Relaxed surfaces of NiP (Pbca)

Miller indices refer to the conventional cell with roughly a = 4.9 Å, b = 6.9 Å, c = 6.0 Å. A slab's termination, or an adsorbate's site, needn't be the most stable one. Unless it was free, the lattice is the bulk crystal's, which may come from another functional.

A (010) slab (16 Ni and 16 P atoms), relaxed in r2SCAN:
32
Lattice="4.8514 0 0 0 5.9977 0 0 0 25.8324" pbc="T T F"
P 0.836 0.248 6.95
P 3.262 2.751 6.95
Ni 0.057 4.192 7.329
Ni 2.483 4.804 7.329
Ni 2.337 1.143 8.392
Ni 4.762 1.856 8.392
P 1.612 3.259 8.566
P 4.038 5.737 8.566
P 1.586 0.341 10.408
P 4.012 2.658 10.408
Ni 2.35 4.155 10.516
Ni 4.776 4.842 10.516
Ni 0.077 1.168 11.891
Ni 2.503 1.831 11.891
P 0.847 3.339 11.98
P 3.272 5.658 11.98
P 0.847 0.34 13.853
P 3.272 2.659 13.853
Ni 0.077 4.167 13.941
Ni 2.503 4.83 13.941
Ni 2.35 1.156 15.317
Ni 4.776 1.843 15.317
P 1.586 3.34 15.424
P 4.012 5.657 15.424
P 1.612 0.26 17.267
P 4.038 2.739 17.267
Ni 2.337 4.142 17.441
Ni 4.762 4.855 17.441
Ni 0.057 1.193 18.503
Ni 2.483 1.806 18.503
P 0.836 3.247 18.883
P 3.262 5.75 18.883

A (010) slab with H added as an adsorbate (1 H, 32 Ni and 32 P atoms), relaxed in r2SCAN with the first 48 atoms held:
65
Lattice="4.8514 5.9977 0 -4.8514 5.9977 0 0 0 25.8324" pbc="T T F"
P -1.59 2.751 5.7
P -4.015 6.246 5.7
P 0.836 6.246 5.7
P -1.59 8.749 5.7
Ni 0.057 4.192 6.079
Ni -2.368 4.804 6.079
Ni 2.483 4.804 6.079
Ni 0.057 10.19 6.079
Ni -0.089 1.856 7.142
Ni -2.515 7.14 7.142
Ni 2.337 7.14 7.142
Ni -0.089 7.854 7.142
P 1.612 3.259 7.316
P -0.814 5.737 7.316
P 4.038 5.737 7.316
P 1.612 9.257 7.316
P -0.839 2.658 9.158
P -3.265 6.339 9.158
P 1.586 6.339 9.158
P -0.839 8.655 9.158
Ni -2.501 4.155 9.266
Ni 2.35 4.155 9.266
Ni -0.076 4.842 9.266
Ni -0.076 10.84 9.266
Ni 0.077 1.168 10.641
Ni 0.077 7.166 10.641
Ni -2.348 7.828 10.641
Ni 2.503 7.828 10.641
P 0.847 3.339 10.73
P -1.579 5.658 10.73
P 3.272 5.658 10.73
P 0.847 9.336 10.73
P -1.579 2.659 12.603
P -4.005 6.338 12.603
P 0.847 6.338 12.603
P -1.579 8.657 12.603
Ni 0.077 4.167 12.691
Ni -2.348 4.83 12.691
Ni 2.503 4.83 12.691
Ni 0.077 10.165 12.691
Ni -0.076 1.843 14.067
Ni -2.501 7.153 14.067
Ni 2.35 7.153 14.067
Ni -0.076 7.841 14.067
P 1.586 3.34 14.174
P -0.839 5.657 14.174
P 4.012 5.657 14.174
P 1.586 9.338 14.174
P -0.833 2.767 16.008
P -3.233 6.263 16.008
P 1.512 6.283 16.007
P -0.83 8.751 16.01
Ni -2.54 4.149 16.198
Ni 2.316 4.182 16.163
Ni -0.134 4.869 16.214
Ni -0.087 10.857 16.222
Ni 0.058 1.228 17.245
Ni -2.391 7.827 17.24
Ni 2.454 7.808 17.226
Ni 0.016 7.21 17.285
P 0.824 3.274 17.628
P 3.278 5.774 17.553
P -1.632 5.771 17.662
P 0.817 9.253 17.651
H 2.979 5.312 18.86

A (010) slab with H added as an adsorbate (1 H, 32 Ni and 32 P atoms), relaxed in r2SCAN with the first 48 atoms held:
65
Lattice="4.8514 5.9977 0 -4.8514 5.9977 0 0 0 25.8324" pbc="T T F"
P -1.59 2.751 5.7
P -4.015 6.246 5.7
P 0.836 6.246 5.7
P -1.59 8.749 5.7
Ni 0.057 4.192 6.079
Ni -2.368 4.804 6.079
Ni 2.483 4.804 6.079
Ni 0.057 10.19 6.079
Ni -0.089 1.856 7.142
Ni -2.515 7.14 7.142
Ni 2.337 7.14 7.142
Ni -0.089 7.854 7.142
P 1.612 3.259 7.316
P -0.814 5.737 7.316
P 4.038 5.737 7.316
P 1.612 9.257 7.316
P -0.839 2.658 9.158
P -3.265 6.339 9.158
P 1.586 6.339 9.158
P -0.839 8.655 9.158
Ni -2.501 4.155 9.266
Ni 2.35 4.155 9.266
Ni -0.076 4.842 9.266
Ni -0.076 10.84 9.266
Ni 0.077 1.168 10.641
Ni 0.077 7.166 10.641
Ni -2.348 7.828 10.641
Ni 2.503 7.828 10.641
P 0.847 3.339 10.73
P -1.579 5.658 10.73
P 3.272 5.658 10.73
P 0.847 9.336 10.73
P -1.579 2.659 12.603
P -4.005 6.338 12.603
P 0.847 6.338 12.603
P -1.579 8.657 12.603
Ni 0.077 4.167 12.691
Ni -2.348 4.83 12.691
Ni 2.503 4.83 12.691
Ni 0.077 10.165 12.691
Ni -0.076 1.843 14.067
Ni -2.501 7.153 14.067
Ni 2.35 7.153 14.067
Ni -0.076 7.841 14.067
P 1.586 3.34 14.174
P -0.839 5.657 14.174
P 4.012 5.657 14.174
P 1.586 9.338 14.174
P -0.802 2.753 16.013
P -3.23 6.276 16.034
P 1.592 6.299 16.043
P -0.832 8.752 15.985
Ni -2.505 4.145 16.134
Ni 2.331 4.164 16.191
Ni -0.083 4.889 16.223
Ni -0.096 10.863 16.215
Ni 0.07 1.218 17.26
Ni 2.484 7.838 17.265
Ni 0.007 7.268 17.376
Ni -2.342 7.824 17.38
P -1.633 5.695 17.628
P 3.255 5.78 17.637
P 0.898 9.319 17.615
P 0.835 3.275 17.65
H -1.062 8.026 18.333

A (010) slab with CO added as an adsorbate (1 C, 32 Ni, 1 O and 32 P atoms), relaxed in r2SCAN with the first 48 atoms held:
66
Lattice="4.8514 5.9977 0 -4.8514 5.9977 0 0 0 25.8324" pbc="T T F"
P -1.59 2.751 5.7
P -4.015 6.246 5.7
P 0.836 6.246 5.7
P -1.59 8.749 5.7
Ni 0.057 4.192 6.079
Ni -2.368 4.804 6.079
Ni 2.483 4.804 6.079
Ni 0.057 10.19 6.079
Ni -0.089 1.856 7.142
Ni -2.515 7.14 7.142
Ni 2.337 7.14 7.142
Ni -0.089 7.854 7.142
P 1.612 3.259 7.316
P -0.814 5.737 7.316
P 4.038 5.737 7.316
P 1.612 9.257 7.316
P -0.839 2.658 9.158
P -3.265 6.339 9.158
P 1.586 6.339 9.158
P -0.839 8.655 9.158
Ni -2.501 4.155 9.266
Ni 2.35 4.155 9.266
Ni -0.076 4.842 9.266
Ni -0.076 10.84 9.266
Ni 0.077 1.168 10.641
Ni 0.077 7.166 10.641
Ni -2.348 7.828 10.641
Ni 2.503 7.828 10.641
P 0.847 3.339 10.73
P -1.579 5.658 10.73
P 3.272 5.658 10.73
P 0.847 9.336 10.73
P -1.579 2.659 12.603
P -4.005 6.338 12.603
P 0.847 6.338 12.603
P -1.579 8.657 12.603
Ni 0.077 4.167 12.691
Ni -2.348 4.83 12.691
Ni 2.503 4.83 12.691
Ni 0.077 10.165 12.691
Ni -0.076 1.843 14.067
Ni -2.501 7.153 14.067
Ni 2.35 7.153 14.067
Ni -0.076 7.841 14.067
P 1.586 3.34 14.174
P -0.839 5.657 14.174
P 4.012 5.657 14.174
P 1.586 9.338 14.174
P -3.272 6.268 16.029
P 1.616 6.278 15.999
P -0.797 8.74 16.007
P -0.753 2.672 16.096
Ni 2.352 4.146 16.111
Ni -2.501 4.129 16.198
Ni -0.073 4.853 16.15
Ni -0.097 10.875 16.221
Ni -2.356 7.818 17.23
Ni 0.068 7.193 17.251
Ni 2.489 7.786 17.282
Ni 0.087 1.164 17.599
P 0.875 3.323 17.612
P -1.565 5.744 17.572
P 3.19 5.708 17.643
P 0.844 9.245 17.63
C 0.454 0.763 19.318
O -4.172 6.534 20.41

A (010) slab (32 Ni and 32 P atoms), relaxed in HSE06+D4 with the first 48 atoms held:
64
Lattice="4.8514 5.9977 0 -4.8514 5.9977 0 0 0 25.8324" pbc="T T F"
P -1.59 2.751 5.7
P -4.015 6.246 5.7
P 0.836 6.246 5.7
P -1.59 8.749 5.7
Ni 0.057 4.192 6.079
Ni -2.368 4.804 6.079
Ni 2.483 4.804 6.079
Ni 0.057 10.19 6.079
Ni -0.089 1.856 7.142
Ni -2.515 7.14 7.142
Ni 2.337 7.14 7.142
Ni -0.089 7.854 7.142
P 1.612 3.259 7.316
P -0.814 5.737 7.316
P 4.038 5.737 7.316
P 1.612 9.257 7.316
P -0.839 2.658 9.158
P -3.265 6.339 9.158
P 1.586 6.339 9.158
P -0.839 8.655 9.158
Ni -2.501 4.155 9.266
Ni 2.35 4.155 9.266
Ni -0.076 4.842 9.266
Ni -0.076 10.84 9.266
Ni 0.077 1.168 10.641
Ni 0.077 7.166 10.641
Ni -2.348 7.828 10.641
Ni 2.503 7.828 10.641
P 0.847 3.339 10.73
P -1.579 5.658 10.73
P 3.272 5.658 10.73
P 0.847 9.336 10.73
P -1.579 2.659 12.603
P -4.005 6.338 12.603
P 0.847 6.338 12.603
P -1.579 8.657 12.603
Ni 0.077 4.167 12.691
Ni -2.348 4.83 12.691
Ni 2.503 4.83 12.691
Ni 0.077 10.165 12.691
Ni -0.076 1.843 14.067
Ni -2.501 7.153 14.067
Ni 2.35 7.153 14.067
Ni -0.076 7.841 14.067
P 1.586 3.34 14.174
P -0.839 5.657 14.174
P 4.012 5.657 14.174
P 1.586 9.338 14.174
P -0.818 2.739 15.977
P -3.243 6.258 15.977
P 1.608 6.258 15.977
P -0.818 8.737 15.977
Ni -2.496 4.149 16.1
Ni 2.355 4.149 16.1
Ni -0.07 4.848 16.1
Ni -0.07 10.845 16.1
Ni 0.052 1.176 17.196
Ni 0.052 7.174 17.196
Ni -2.374 7.82 17.196
Ni 2.478 7.82 17.196
P 0.819 3.251 17.511
P -1.606 5.746 17.511
P 3.245 5.746 17.511
P 0.819 9.248 17.511

A (010) slab with H added as an adsorbate (1 H, 32 Ni and 32 P atoms), relaxed in HSE06+D4 with the first 48 atoms held:
65
Lattice="4.8514 5.9977 0 -4.8514 5.9977 0 0 0 25.8324" pbc="T T F"
P -1.59 2.751 5.7
P -4.015 6.246 5.7
P 0.836 6.246 5.7
P -1.59 8.749 5.7
Ni 0.057 4.192 6.079
Ni -2.368 4.804 6.079
Ni 2.483 4.804 6.079
Ni 0.057 10.19 6.079
Ni -0.089 1.856 7.142
Ni -2.515 7.14 7.142
Ni 2.337 7.14 7.142
Ni -0.089 7.854 7.142
P 1.612 3.259 7.316
P -0.814 5.737 7.316
P 4.038 5.737 7.316
P 1.612 9.257 7.316
P -0.839 2.658 9.158
P -3.265 6.339 9.158
P 1.586 6.339 9.158
P -0.839 8.655 9.158
Ni -2.501 4.155 9.266
Ni 2.35 4.155 9.266
Ni -0.076 4.842 9.266
Ni -0.076 10.84 9.266
Ni 0.077 1.168 10.641
Ni 0.077 7.166 10.641
Ni -2.348 7.828 10.641
Ni 2.503 7.828 10.641
P 0.847 3.339 10.73
P -1.579 5.658 10.73
P 3.272 5.658 10.73
P 0.847 9.336 10.73
P -1.579 2.659 12.603
P -4.005 6.338 12.603
P 0.847 6.338 12.603
P -1.579 8.657 12.603
Ni 0.077 4.167 12.691
Ni -2.348 4.83 12.691
Ni 2.503 4.83 12.691
Ni 0.077 10.165 12.691
Ni -0.076 1.843 14.067
Ni -2.501 7.153 14.067
Ni 2.35 7.153 14.067
Ni -0.076 7.841 14.067
P 1.586 3.34 14.174
P -0.839 5.657 14.174
P 4.012 5.657 14.174
P 1.586 9.338 14.174
P -0.833 2.769 15.962
P -3.226 6.261 15.967
P 1.508 6.275 15.965
P -0.827 8.749 15.973
Ni -2.517 4.157 16.114
Ni 2.348 4.193 16.082
Ni -0.107 4.854 16.123
Ni -0.057 10.848 16.126
Ni 0.062 1.212 17.18
Ni 0.018 7.19 17.232
Ni -2.389 7.84 17.188
Ni 2.457 7.808 17.157
P 3.283 5.763 17.432
P 0.814 3.272 17.513
P 0.81 9.251 17.533
P -1.637 5.759 17.552
H 2.973 5.32 18.74

A (010) slab with CO added as an adsorbate (1 C, 32 Ni, 1 O and 32 P atoms), relaxed in HSE06+D4 with the first 48 atoms held:
66
Lattice="4.8514 5.9977 0 -4.8514 5.9977 0 0 0 25.8324" pbc="T T F"
P -1.59 2.751 5.7
P -4.015 6.246 5.7
P 0.836 6.246 5.7
P -1.59 8.749 5.7
Ni 0.057 4.192 6.079
Ni -2.368 4.804 6.079
Ni 2.483 4.804 6.079
Ni 0.057 10.19 6.079
Ni -0.089 1.856 7.142
Ni -2.515 7.14 7.142
Ni 2.337 7.14 7.142
Ni -0.089 7.854 7.142
P 1.612 3.259 7.316
P -0.814 5.737 7.316
P 4.038 5.737 7.316
P 1.612 9.257 7.316
P -0.839 2.658 9.158
P -3.265 6.339 9.158
P 1.586 6.339 9.158
P -0.839 8.655 9.158
Ni -2.501 4.155 9.266
Ni 2.35 4.155 9.266
Ni -0.076 4.842 9.266
Ni -0.076 10.84 9.266
Ni 0.077 1.168 10.641
Ni 0.077 7.166 10.641
Ni -2.348 7.828 10.641
Ni 2.503 7.828 10.641
P 0.847 3.339 10.73
P -1.579 5.658 10.73
P 3.272 5.658 10.73
P 0.847 9.336 10.73
P -1.579 2.659 12.603
P -4.005 6.338 12.603
P 0.847 6.338 12.603
P -1.579 8.657 12.603
Ni 0.077 4.167 12.691
Ni -2.348 4.83 12.691
Ni 2.503 4.83 12.691
Ni 0.077 10.165 12.691
Ni -0.076 1.843 14.067
Ni -2.501 7.153 14.067
Ni 2.35 7.153 14.067
Ni -0.076 7.841 14.067
P 1.586 3.34 14.174
P -0.839 5.657 14.174
P 4.012 5.657 14.174
P 1.586 9.338 14.174
Ni 2.37 4.154 16.04
P -3.282 6.264 15.966
P 1.608 6.275 15.963
P -0.802 8.739 15.975
P -0.754 2.665 16.053
Ni -2.48 4.131 16.107
Ni -0.049 4.838 16.065
Ni -0.076 10.866 16.13
Ni 0.062 7.178 17.205
Ni -2.368 7.822 17.165
Ni 2.486 7.797 17.229
P -1.581 5.74 17.442
Ni 0.085 1.155 17.519
P 0.862 3.323 17.513
P 3.191 5.713 17.53
P 0.832 9.248 17.513
C 0.458 0.722 19.235
O -4.165 6.461 20.311
